Relaxed structures from a DFT study of a vacancy of O at the 180° domain wall on (010) in polar orthorhombic (Pca21) HfO2

They can include metastable forms and reference structures, such as a clean host or a free molecule. Learned potentials proposed many of the starting structures, and made any amorphous part.

The defect with the wall at one place (Hf56O111, charge +2), relaxed in r2SCAN+rVV10:
167
Lattice="5.013 5.2835 0 -5.013 5.2835 0 0.0002 0.0002 35.412" pbc="T T T"
O -1.258 1.379 0.226
O -3.764 6.548 0.225
O 1.249 6.548 0.225
O -1.258 6.663 0.226
Hf 0.029 2.825 1.173
Hf -2.477 5.1 1.171
Hf 2.536 5.099 1.172
Hf 0.029 8.109 1.173
O -3.119 3.317 2.137
O 1.894 3.317 2.137
O -0.614 4.605 2.137
O -0.613 9.889 2.137
O -0.6 1.961 2.911
O -3.107 5.959 2.91
O 1.906 5.959 2.91
O -0.6 7.245 2.911
Hf 0.061 0.174 3.866
Hf 0.061 5.458 3.866
Hf -2.446 7.743 3.865
Hf 2.567 7.744 3.865
O -1.2 3.879 4.846
O -3.707 4.037 4.846
O 1.306 4.037 4.846
O -1.2 9.162 4.846
O 1.317 1.396 5.261
O -1.189 6.519 5.261
O 3.824 6.519 5.261
O 1.318 6.679 5.26
Hf 0.065 2.813 6.204
Hf -2.441 5.1 6.204
Hf 2.572 5.1 6.203
Hf 0.066 8.096 6.204
O -3.097 3.316 7.195
O 1.915 3.317 7.196
O -0.591 4.594 7.197
O -0.591 9.877 7.195
O -0.58 1.96 7.969
O -3.087 5.949 7.969
O 1.926 5.948 7.968
O -0.58 7.244 7.97
Hf 0.065 0.174 8.898
Hf 0.067 5.457 8.9
Hf -2.439 7.734 8.897
Hf 2.572 7.731 8.898
O 1.294 3.902 9.886
O -1.211 4.002 9.885
O 1.295 9.184 9.88
O -1.212 9.288 9.881
O -1.183 1.247 10.328
O -1.185 6.528 10.327
O -3.69 6.658 10.324
O 1.323 6.655 10.326
Hf 0.033 2.808 11.222
Hf -2.482 5.094 11.216
Hf 2.541 5.091 11.225
Hf 0.029 8.093 11.223
O -4.328 4.583 12.24
O -1.817 8.598 12.246
O -1.806 3.33 12.253
O 0.702 4.568 12.265
O 0.646 1.952 13.012
O -1.866 5.941 13.014
O 3.163 5.937 13.011
O 0.661 7.229 12.997
Hf -0.003 0.161 13.922
Hf -0.039 5.45 13.905
Hf -2.534 7.746 13.922
Hf 2.505 7.732 13.903
O 1.291 9.134 14.924
O 1.263 3.828 15.03
O -1.209 4.038 15.008
O 3.775 4.046 14.97
O 1.204 6.471 15.347
O -1.292 6.734 15.341
O -1.291 1.418 15.365
O -3.797 6.489 15.377
Hf 2.479 5.118 16.232
Hf -0.021 2.765 16.345
Hf -2.489 5.121 16.277
Hf 0.04 8.075 16.257
O -4.232 4.534 17.269
O -1.745 3.401 17.424
O 0.816 4.438 17.479
O -1.592 8.832 17.467
O -1.769 6.075 17.962
O 3.069 6.069 17.97
O 0.662 7.227 18.041
O 0.691 1.78 18.16
Hf 4.715 5.247 18.781
Hf -2.57 7.846 18.917
Hf -0.097 5.443 18.976
Hf 2.444 7.807 19.048
O 1.133 9.243 20.017
O -1.357 4.142 20.096
O 3.603 4.076 20.072
O 1.155 3.644 20.166
O -1.13 1.42 20.338
O 1.13 6.475 20.402
O -1.662 6.752 20.445
Hf -0.156 8.104 21.445
Hf -0.2 2.887 21.521
Hf -2.61 5.082 21.538
Hf 2.381 5.094 21.478
O 0.581 9.871 22.37
O -1.945 3.404 22.455
O 3.154 3.404 22.478
O 0.606 4.602 22.465
O 0.757 1.845 22.936
O -1.839 6.01 23.133
O 3.158 6.074 23.065
O 0.618 7.239 23.101
Hf -0.105 0.164 24.147
Hf -0.086 5.471 24.194
Hf -2.578 7.764 24.168
Hf 2.384 7.76 24.208
O 1.137 3.845 25.099
O -1.372 4.082 25.107
O 3.645 4.093 25.115
O 1.126 9.156 25.099
O -3.842 6.508 25.436
O -1.319 1.429 25.471
O 1.188 6.521 25.501
O -1.326 6.724 25.51
Hf -0.097 2.823 26.53
Hf -2.605 5.131 26.53
Hf 2.417 5.114 26.544
Hf -0.096 8.119 26.548
O -1.915 3.346 27.464
O 3.108 3.349 27.482
O 0.598 4.601 27.467
O 0.599 9.892 27.471
O 0.641 1.941 28.179
O -1.875 5.997 28.192
O 3.144 6.006 28.186
O 0.63 7.23 28.195
Hf -0.059 0.182 29.23
Hf -0.06 5.463 29.226
Hf -2.566 7.759 29.232
Hf 2.447 7.766 29.226
O 1.184 3.878 30.16
O -1.322 4.061 30.161
O 3.692 4.063 30.163
O 1.185 9.164 30.161
O -1.297 1.415 30.562
O -3.804 6.527 30.564
O 1.21 6.526 30.563
O -1.297 6.695 30.566
Hf -0.059 2.826 31.574
Hf -2.565 5.111 31.573
Hf 2.447 5.112 31.571
Hf -0.058 8.109 31.573
O -1.902 3.324 32.51
O 3.111 3.323 32.51
O 0.606 4.612 32.51
O 0.606 9.895 32.511
O 0.629 1.965 33.279
O -1.877 5.968 33.279
O 3.137 5.969 33.278
O 0.63 7.248 33.279
Hf -0.017 0.185 34.266
Hf -0.017 5.469 34.267
Hf -2.523 7.746 34.265
Hf 2.49 7.745 34.266
O -1.233 3.904 35.193
O -3.74 4.024 35.194
O 1.273 4.024 35.194
O -1.233 9.188 35.193

The defect with the wall at one place (Hf56O111, charge +2), relaxed in r2SCAN+rVV10:
167
Lattice="5.013 5.2835 0 -5.013 5.2835 0 0.0002 0.0002 35.412" pbc="T T T"
O -1.26 1.398 0.218
O -3.767 6.551 0.215
O 1.246 6.554 0.216
O -1.261 6.678 0.219
Hf 0.038 2.832 1.107
Hf -2.478 5.118 1.113
Hf 2.539 5.116 1.114
Hf 0.028 8.118 1.116
O 1.883 3.343 2.131
O -0.638 4.596 2.144
O -0.628 9.895 2.138
O -3.146 3.357 2.156
O -0.579 1.985 2.905
O -3.091 5.973 2.903
O 1.907 5.981 2.888
O -0.595 7.272 2.903
Hf 0.089 0.18 3.814
Hf 0.063 5.477 3.795
Hf -2.443 7.765 3.814
Hf 2.607 7.759 3.796
O 1.276 4.076 4.815
O -1.237 3.888 4.899
O -3.708 4.098 4.921
O -1.208 9.163 4.861
O 3.86 6.475 5.232
O 1.364 6.739 5.238
O 1.352 1.436 5.268
O -1.154 6.508 5.256
Hf 2.527 5.134 6.149
Hf 0.088 8.092 6.123
Hf 0.044 2.805 6.168
Hf -2.424 5.16 6.236
O 1.786 3.392 7.16
O -0.7 4.526 7.315
O -3.262 3.487 7.37
O -0.853 9.662 7.358
O -0.677 1.851 7.853
O 1.905 5.982 7.933
O -0.501 7.141 7.862
O -3.137 6.146 8.051
Hf -2.147 7.963 8.673
Hf -4.888 5.364 8.809
Hf -2.348 2.483 8.867
Hf 0.124 5.402 8.939
O 1.434 3.966 9.908
O -1.089 3.784 9.987
O -1.036 9.134 9.963
O -3.601 4.283 10.056
O -1.317 6.507 10.229
O -0.783 1.175 10.336
O 1.437 6.734 10.294
Hf 2.723 5.106 11.336
Hf 0.165 2.844 11.429
Hf -2.246 5.04 11.412
Hf 0.186 8.116 11.37
O 1.987 3.339 12.261
O -0.501 4.523 12.346
O -3.052 3.325 12.356
O -0.587 9.806 12.369
O -3.203 6.082 12.827
O -0.608 1.917 13.025
O 1.949 5.972 12.992
O -0.592 7.136 12.956
Hf -2.342 7.763 14.038
Hf 0.132 0.162 14.059
Hf 0.182 5.45 14.099
Hf 2.652 7.739 14.085
O -1.075 3.846 14.997
O -3.584 4.081 14.989
O 1.44 4.053 14.99
O -1.079 9.118 15.005
O -3.616 6.701 15.328
O -1.121 1.203 15.401
O -1.127 6.498 15.362
O 1.379 6.689 15.392
Hf 0.158 2.796 16.421
Hf -2.35 5.103 16.421
Hf 2.663 5.091 16.439
Hf 0.149 8.097 16.435
O -3.043 3.326 17.357
O 1.969 3.318 17.362
O -0.53 4.582 17.354
O -0.54 9.862 17.372
O -0.57 1.93 18.083
O -3.086 5.985 18.07
O 1.938 5.98 18.086
O -0.576 7.205 18.078
Hf 0.12 0.168 19.123
Hf 0.121 5.445 19.117
Hf -2.387 7.745 19.121
Hf 2.628 7.748 19.117
O -1.124 3.866 20.051
O -3.63 4.048 20.051
O 1.382 4.046 20.052
O -1.125 9.148 20.053
O -1.149 1.232 20.457
O -1.148 6.512 20.453
O -3.654 6.683 20.455
O 1.357 6.684 20.454
Hf 0.119 2.815 21.463
Hf -2.387 5.101 21.464
Hf 2.625 5.101 21.464
Hf 0.12 8.098 21.462
O -3.051 3.314 22.401
O 1.962 3.315 22.401
O -0.543 4.603 22.4
O -0.543 9.887 22.4
O -0.568 1.958 23.17
O -3.074 5.962 23.17
O 1.939 5.962 23.17
O -0.569 7.241 23.168
Hf 0.078 0.181 24.156
Hf 0.078 5.465 24.156
Hf -2.428 7.741 24.157
Hf 2.585 7.741 24.157
O 1.295 3.903 25.085
O -1.212 4.022 25.084
O 3.801 4.022 25.083
O 1.295 9.186 25.084
O -1.187 1.264 25.529
O -1.187 6.548 25.529
O -3.694 6.662 25.528
O 1.319 6.662 25.528
Hf 0.032 2.827 26.474
Hf -2.474 5.101 26.475
Hf 2.539 5.101 26.476
Hf 0.032 8.11 26.474
O -1.831 3.321 27.44
O -4.338 4.609 27.44
O 0.675 4.609 27.44
O -1.831 8.605 27.44
O 0.663 1.967 28.213
O -1.845 5.965 28.213
O 3.168 5.965 28.213
O 0.663 7.251 28.213
Hf 0.002 0.183 29.168
Hf 0.001 5.466 29.168
Hf -2.506 7.752 29.169
Hf 2.508 7.752 29.169
O 1.262 3.889 30.149
O -1.245 4.048 30.148
O 3.768 4.048 30.148
O 1.262 9.173 30.149
O -1.255 1.408 30.564
O -3.762 6.53 30.564
O 1.251 6.53 30.563
O -1.255 6.691 30.563
Hf -0.004 2.826 31.507
Hf -2.51 5.114 31.507
Hf 2.503 5.114 31.508
Hf -0.004 8.109 31.506
O -1.853 3.333 32.5
O 3.16 3.333 32.498
O -4.359 4.609 32.499
O 0.653 4.61 32.498
O 0.643 1.977 33.272
O -1.864 5.967 33.272
O 3.149 5.966 33.273
O 0.643 7.261 33.271
Hf -0.005 0.192 34.2
Hf -0.004 5.478 34.201
Hf -2.509 7.752 34.201
Hf 2.502 7.753 34.203
O -1.233 3.924 35.188
O -3.739 4.024 35.19
O 1.273 4.026 35.183
O -1.232 9.205 35.184

The defect with the wall at one place (Hf56O111, charge +2), relaxed in r2SCAN+rVV10:
167
Lattice="5.013 5.2835 0 -5.013 5.2835 0 0.0002 0.0002 35.412" pbc="T T T"
O -1.261 1.376 0.224
O -3.767 6.538 0.222
O 1.246 6.538 0.222
O -1.261 6.659 0.223
Hf 0.028 2.817 1.145
Hf -2.478 5.094 1.144
Hf 2.535 5.094 1.144
Hf 0.029 8.1 1.145
O -3.124 3.314 2.136
O 1.888 3.315 2.137
O -0.619 4.594 2.136
O -0.619 9.877 2.137
O -0.595 1.959 2.909
O -3.103 5.949 2.908
O 1.911 5.948 2.909
O -0.594 7.241 2.909
Hf 0.063 0.168 3.838
Hf 0.065 5.45 3.84
Hf -2.442 7.734 3.838
Hf 2.57 7.735 3.839
O -1.207 3.872 4.846
O -3.715 4.03 4.842
O 1.3 4.029 4.85
O -1.208 9.153 4.849
O -1.18 6.504 5.259
O 3.833 6.508 5.26
O -3.686 6.676 5.262
O 1.327 6.672 5.261
Hf 0.064 2.801 6.179
Hf -2.446 5.095 6.178
Hf 2.574 5.094 6.182
Hf 0.065 8.083 6.179
O -3.095 3.305 7.184
O 1.9 3.323 7.21
O -0.613 4.571 7.207
O -0.592 9.864 7.201
O -0.571 1.95 7.968
O -3.083 5.937 7.977
O 1.927 5.935 7.977
O -0.584 7.232 7.958
Hf 0.075 0.161 8.882
Hf 0.059 5.448 8.87
Hf -2.444 7.726 8.884
Hf 2.588 7.729 8.864
O 1.313 9.172 9.848
O 1.28 3.89 9.927
O -1.19 3.975 9.926
O -1.217 9.27 9.879
O -1.178 6.527 10.305
O 3.839 6.518 10.334
O 1.327 6.648 10.321
O -3.683 6.669 10.355
Hf -2.465 5.096 11.213
Hf 2.511 5.105 11.165
Hf 0.057 8.082 11.19
Hf 0.013 2.785 11.268
O -4.294 4.577 12.165
O -1.796 3.347 12.317
O -1.681 8.75 12.32
O 0.749 4.482 12.363
O -1.808 6.024 12.941
O 3.042 6.014 12.957
O 0.621 7.261 13.014
O 0.676 1.815 13.133
Hf 4.754 5.292 13.747
Hf -0.088 5.454 13.923
Hf -2.544 7.827 13.857
Hf 2.448 7.796 13.988
O 1.159 9.272 14.939
O -1.338 4.12 15.018
O 3.633 4.06 14.983
O 1.181 3.67 15.084
O -1.111 1.409 15.298
O 1.159 6.494 15.348
O -1.618 6.737 15.391
Hf 2.414 5.096 16.401
Hf -0.13 8.106 16.376
Hf -0.167 2.9 16.451
Hf -2.583 5.075 16.472
O 0.603 9.874 17.299
O -1.918 3.399 17.386
O 3.172 3.402 17.401
O 0.626 4.612 17.389
O 0.772 1.85 17.868
O 3.169 6.067 18.005
O 0.63 7.245 18.04
O -1.826 6.007 18.071
Hf -0.087 0.166 19.08
Hf -0.067 5.473 19.126
Hf -2.558 7.766 19.1
Hf 2.403 7.759 19.142
O 1.154 3.848 20.027
O -1.354 4.082 20.038
O 3.663 4.092 20.044
O 1.144 9.158 20.031
O -1.301 1.429 20.404
O -3.825 6.511 20.367
O 1.206 6.522 20.434
O -1.308 6.725 20.442
Hf -0.081 2.825 21.462
Hf -2.589 5.132 21.462
Hf 2.434 5.114 21.477
Hf -0.08 8.12 21.481
O -1.899 3.347 22.397
O 3.124 3.35 22.415
O 0.615 4.601 22.4
O 0.614 9.892 22.404
O 0.654 1.94 23.109
O -1.862 5.999 23.122
O 3.157 6.007 23.116
O 0.643 7.229 23.125
Hf -0.051 0.181 24.162
Hf -0.052 5.462 24.158
Hf -2.558 7.761 24.163
Hf 2.455 7.768 24.158
O 1.189 3.873 25.098
O -1.316 4.067 25.099
O 3.697 4.068 25.101
O 1.19 9.159 25.099
O -1.289 1.423 25.489
O -3.796 6.521 25.492
O 1.218 6.52 25.491
O -1.289 6.703 25.494
Hf -0.051 2.823 26.51
Hf -2.557 5.115 26.509
Hf 2.455 5.116 26.508
Hf -0.05 8.106 26.51
O -1.872 3.339 27.466
O 3.141 3.338 27.466
O 0.635 4.597 27.466
O 0.635 9.88 27.466
O 0.651 1.946 28.193
O -1.855 5.987 28.194
O 3.159 5.988 28.192
O 0.651 7.23 28.193
Hf -0.036 0.176 29.201
Hf -0.036 5.46 29.201
Hf -2.542 7.755 29.2
Hf 2.471 7.755 29.2
O 1.216 3.877 30.159
O -1.29 4.052 30.159
O 3.724 4.052 30.159
O 1.217 9.16 30.159
O -1.284 1.406 30.563
O -3.79 6.521 30.563
O 1.223 6.521 30.563
O -1.284 6.69 30.563
Hf -0.038 2.818 31.543
Hf -2.545 5.106 31.542
Hf 2.468 5.106 31.542
Hf -0.038 8.102 31.544
O -1.883 3.32 32.506
O 3.13 3.32 32.507
O 0.624 4.603 32.507
O 0.624 9.886 32.507
O 0.632 1.962 33.277
O -1.873 5.958 33.277
O 3.14 5.958 33.277
O 0.632 7.245 33.277
Hf -0.014 0.179 34.237
Hf -0.014 5.463 34.237
Hf -2.52 7.738 34.236
Hf 2.493 7.738 34.236
O -1.236 3.902 35.19
O -3.743 4.013 35.192
O 1.27 4.012 35.192
O -1.236 9.185 35.191

The defect with the wall at one place (Hf56O111, charge +2), relaxed in r2SCAN+rVV10:
167
Lattice="5.013 5.2835 0 -5.013 5.2835 0 0.0002 0.0002 35.412" pbc="T T T"
O -1.284 1.384 0.222
O -3.791 6.548 0.223
O 1.222 6.548 0.222
O -1.284 6.667 0.222
Hf 0 2.826 1.145
Hf -2.506 5.106 1.146
Hf 2.507 5.106 1.145
Hf 0.001 8.11 1.144
O 1.853 3.329 2.137
O -0.653 4.604 2.138
O 4.36 4.605 2.136
O 1.852 8.613 2.138
O -0.636 1.974 2.908
O -3.142 5.96 2.908
O 1.871 5.961 2.908
O -0.637 7.257 2.907
Hf 0.018 0.184 3.838
Hf 0.019 5.47 3.839
Hf -2.486 7.75 3.837
Hf 2.526 7.751 3.84
O -1.259 9.169 4.849
O -1.26 3.887 4.854
O -3.766 4.051 4.854
O 1.247 4.052 4.851
O 1.276 1.417 5.256
O -1.231 6.518 5.259
O 3.783 6.521 5.257
O 1.275 6.705 5.255
Hf 0.01 2.818 6.178
Hf -2.505 5.121 6.182
Hf 2.512 5.119 6.183
Hf 0.001 8.102 6.185
O 1.822 3.352 7.218
O -0.701 4.576 7.228
O 4.324 4.59 7.218
O 1.807 8.646 7.23
O 1.832 5.985 7.939
O -0.654 1.967 7.953
O -3.167 5.978 7.957
O -0.671 7.251 7.955
Hf 0.022 0.172 8.88
Hf 0.003 5.468 8.867
Hf -2.505 7.757 8.885
Hf 2.539 7.755 8.863
O 1.222 4.061 9.886
O -1.267 9.161 9.911
O -1.292 3.891 9.951
O -3.768 4.069 9.953
O -1.217 6.513 10.335
O 3.793 6.493 10.296
O 1.297 6.712 10.308
O 1.287 1.406 10.352
Hf -0.01 2.807 11.235
Hf 2.482 5.13 11.209
Hf 0.03 8.088 11.191
Hf -2.486 5.123 11.283
O 1.811 3.344 12.201
O -3.205 3.391 12.331
O 4.245 4.494 12.302
O -0.68 4.582 12.313
O -0.714 1.909 12.953
O -0.55 7.21 13.008
O 1.867 5.917 13.05
O -3.181 6.058 13.198
Hf -2.321 7.903 13.814
Hf -0.015 0.116 13.868
Hf -0.006 5.453 13.992
Hf 2.533 7.745 13.966
O 1.266 3.587 15.023
O -1.248 4.024 14.995
O 3.757 4.05 14.968
O 1.248 9.227 14.989
O -0.971 1.26 15.395
O -1.438 6.59 15.372
O 1.295 6.62 15.388
Hf 2.536 5.086 16.404
Hf -0.015 8.091 16.385
Hf -0.061 2.87 16.454
Hf -2.47 5.015 16.457
O -4.313 4.577 17.325
O 0.688 4.623 17.327
O -1.815 3.349 17.389
O -1.788 8.649 17.368
O 0.823 1.85 17.912
O 3.222 6.018 18.037
O -1.77 5.977 18.077
O 0.692 7.235 18.073
Hf -0.002 0.146 19.095
Hf 0.005 5.455 19.117
Hf -2.48 7.742 19.1
Hf 2.477 7.738 19.156
O 1.226 3.839 20.011
O -1.281 4.059 20.04
O 3.738 4.064 20.04
O 1.221 9.142 20.046
O -1.23 1.406 20.416
O -3.749 6.503 20.383
O 1.275 6.504 20.441
O -1.232 6.695 20.442
Hf -0.011 2.814 21.46
Hf -2.52 5.111 21.467
Hf 2.5 5.095 21.475
Hf -0.017 8.101 21.483
O -1.837 3.329 22.4
O -4.342 4.595 22.407
O 0.675 4.588 22.398
O -1.835 8.611 22.411
O 0.701 1.927 23.114
O -1.811 5.986 23.127
O 3.202 5.99 23.121
O 0.693 7.214 23.131
Hf -0.006 0.168 24.163
Hf -0.006 5.448 24.16
Hf -2.514 7.749 24.166
Hf 2.5 7.755 24.16
O 1.229 3.863 25.099
O -1.277 4.056 25.101
O 3.736 4.056 25.101
O 1.23 9.148 25.102
O -1.25 1.41 25.492
O -3.757 6.513 25.495
O 1.257 6.511 25.495
O -1.249 6.69 25.497
Hf -0.019 2.816 26.51
Hf -2.524 5.105 26.511
Hf 2.489 5.106 26.51
Hf -0.017 8.099 26.509
O -1.845 3.33 27.467
O -4.352 4.592 27.467
O 0.661 4.592 27.466
O -1.846 8.613 27.466
O 0.669 1.94 28.195
O -1.838 5.983 28.196
O 3.176 5.984 28.194
O 0.67 7.224 28.195
Hf -0.022 0.172 29.201
Hf -0.022 5.456 29.201
Hf -2.528 7.753 29.201
Hf 2.484 7.752 29.201
O 1.224 3.875 30.159
O -1.282 4.051 30.159
O 3.731 4.051 30.159
O 1.224 9.158 30.159
O -1.276 1.404 30.564
O -3.783 6.522 30.564
O 1.231 6.521 30.564
O -1.276 6.688 30.564
Hf -0.036 2.821 31.542
Hf -2.542 5.106 31.543
Hf 2.47 5.106 31.543
Hf -0.036 8.105 31.542
O -1.888 3.32 32.506
O 3.125 3.32 32.506
O 0.618 4.608 32.506
O 0.618 9.891 32.506
O 0.62 1.966 33.277
O -1.887 5.963 33.277
O 3.126 5.964 33.277
O 0.62 7.249 33.277
Hf -0.031 0.185 34.235
Hf -0.031 5.468 34.235
Hf -2.538 7.745 34.236
Hf 2.476 7.746 34.235
O -1.259 3.911 35.191
O -3.765 4.02 35.191
O 1.248 4.02 35.191
O -1.259 9.195 35.191

The defect with the wall at one place (Hf56O111, charge +2), relaxed in r2SCAN+rVV10:
167
Lattice="5.013 5.2835 0 -5.013 5.2835 0 0.0002 0.0002 35.412" pbc="T T T"
O -1.23 1.385 0.217
O -3.737 6.549 0.218
O 1.276 6.549 0.218
O -1.23 6.668 0.217
Hf 0.055 2.828 1.139
Hf -2.451 5.108 1.14
Hf 2.562 5.108 1.139
Hf 0.055 8.112 1.138
O -3.107 3.333 2.135
O 1.907 3.332 2.133
O -0.599 4.606 2.134
O -0.599 9.89 2.133
O -0.58 1.976 2.903
O -3.086 5.963 2.903
O 1.927 5.965 2.903
O -0.581 7.26 2.902
Hf 0.076 0.187 3.831
Hf 0.077 5.473 3.832
Hf -2.429 7.754 3.831
Hf 2.583 7.755 3.834
O 1.303 4.058 4.847
O -1.202 9.172 4.846
O -1.203 3.889 4.851
O -3.709 4.058 4.853
O 1.335 1.423 5.249
O -1.171 1.239 5.252
O -1.172 6.521 5.254
O 1.334 6.713 5.25
Hf 0.068 2.821 6.172
Hf -2.448 5.128 6.177
Hf 2.569 5.125 6.178
Hf 0.058 8.108 6.18
O -3.161 3.377 7.242
O 1.871 3.362 7.215
O -0.653 4.574 7.23
O -0.641 9.874 7.223
O -0.597 1.967 7.946
O -3.109 5.989 7.945
O 1.887 5.996 7.929
O -0.615 7.255 7.944
Hf 0.093 0.174 8.875
Hf 0.065 5.474 8.856
Hf -2.44 7.769 8.876
Hf 2.61 7.763 8.856
O 1.279 4.082 9.884
O -1.205 9.156 9.929
O -1.235 3.882 9.967
O -3.706 4.104 9.992
O 1.357 1.441 10.328
O -1.148 6.503 10.317
O 3.865 6.471 10.292
O 1.37 6.743 10.298
Hf 0.047 2.804 11.232
Hf 2.531 5.136 11.213
Hf 0.092 8.09 11.191
Hf -2.42 5.16 11.301
O 1.792 3.389 12.222
O -3.255 3.482 12.434
O -0.693 4.53 12.375
O -0.845 9.668 12.418
O -0.68 1.855 12.92
O -0.506 7.144 12.932
O 1.903 5.979 12.999
O -3.141 6.142 13.118
Hf -2.158 7.959 13.74
Hf -4.898 5.369 13.874
Hf 2.657 7.761 13.935
Hf 0.115 5.403 14.006
O -1.102 3.794 15.041
O 1.42 3.96 14.965
O -1.049 9.141 15.022
O -3.615 4.282 15.12
O -1.327 6.515 15.307
O -0.799 1.186 15.406
O 1.425 6.723 15.364
Hf 2.713 5.095 16.398
Hf 0.174 8.118 16.431
Hf 0.151 2.857 16.488
Hf -2.257 5.032 16.477
O 2.001 3.306 17.295
O -3.027 3.295 17.386
O -0.48 4.551 17.379
O -0.569 9.825 17.407
O -3.177 6.046 17.943
O -0.588 1.943 18.12
O 1.962 5.941 18.087
O -0.577 7.162 18.053
Hf 0.084 0.166 19.133
Hf -2.393 7.74 19.109
Hf 2.61 7.721 19.149
Hf 0.137 5.462 19.171
O 1.32 3.875 20.014
O -1.192 4.027 20.017
O 1.311 9.175 20.02
O -1.198 9.289 20.033
O -3.655 6.634 20.42
O -1.16 1.247 20.485
O -1.164 6.552 20.45
O 1.344 6.64 20.475
Hf 0.063 2.807 21.455
Hf -2.446 5.089 21.459
Hf 2.573 5.076 21.478
Hf 0.059 8.106 21.466
O -1.799 3.301 22.375
O -4.307 4.603 22.381
O 0.703 4.596 22.373
O -1.796 8.587 22.393
O 0.721 1.936 23.134
O -1.789 5.963 23.143
O 0.714 7.226 23.148
O 3.217 5.96 23.157
Hf 0.043 0.164 24.162
Hf 0.044 5.448 24.156
Hf -2.463 7.739 24.164
Hf 2.549 7.744 24.158
O 1.284 3.865 25.09
O -1.223 4.043 25.092
O 3.791 4.042 25.096
O 1.284 9.15 25.093
O -1.197 1.4 25.498
O -3.705 6.512 25.496
O 1.309 6.512 25.498
O -1.197 6.679 25.498
Hf 0.036 2.813 26.503
Hf -2.469 5.1 26.504
Hf 2.543 5.101 26.504
Hf 0.036 8.095 26.503
O -1.794 3.326 27.46
O -4.301 4.589 27.46
O 0.712 4.59 27.46
O -1.794 8.608 27.461
O 0.719 1.939 28.192
O -1.788 5.977 28.193
O 3.225 5.978 28.192
O 0.719 7.223 28.193
Hf 0.031 0.17 29.194
Hf 0.031 5.453 29.194
Hf -2.476 7.749 29.195
Hf 2.537 7.749 29.196
O 1.278 3.873 30.154
O -1.229 4.048 30.154
O 3.784 4.048 30.154
O 1.279 9.157 30.154
O -1.223 1.402 30.56
O -3.73 6.52 30.56
O 1.283 6.52 30.56
O -1.223 6.685 30.56
Hf 0.018 2.82 31.535
Hf -2.489 5.105 31.537
Hf 2.524 5.105 31.537
Hf 0.017 8.103 31.535
O -1.833 3.32 32.502
O -4.341 4.607 32.501
O 0.672 4.606 32.501
O -1.833 8.603 32.501
O 0.674 1.966 33.273
O -1.833 5.963 33.273
O 3.18 5.963 33.273
O 0.674 7.249 33.273
Hf 0.023 0.185 34.228
Hf 0.023 5.469 34.228
Hf -2.484 7.746 34.23
Hf 2.53 7.746 34.23
O -1.205 3.912 35.187
O -3.71 4.021 35.186
O 1.302 4.021 35.186
O -1.205 9.196 35.187
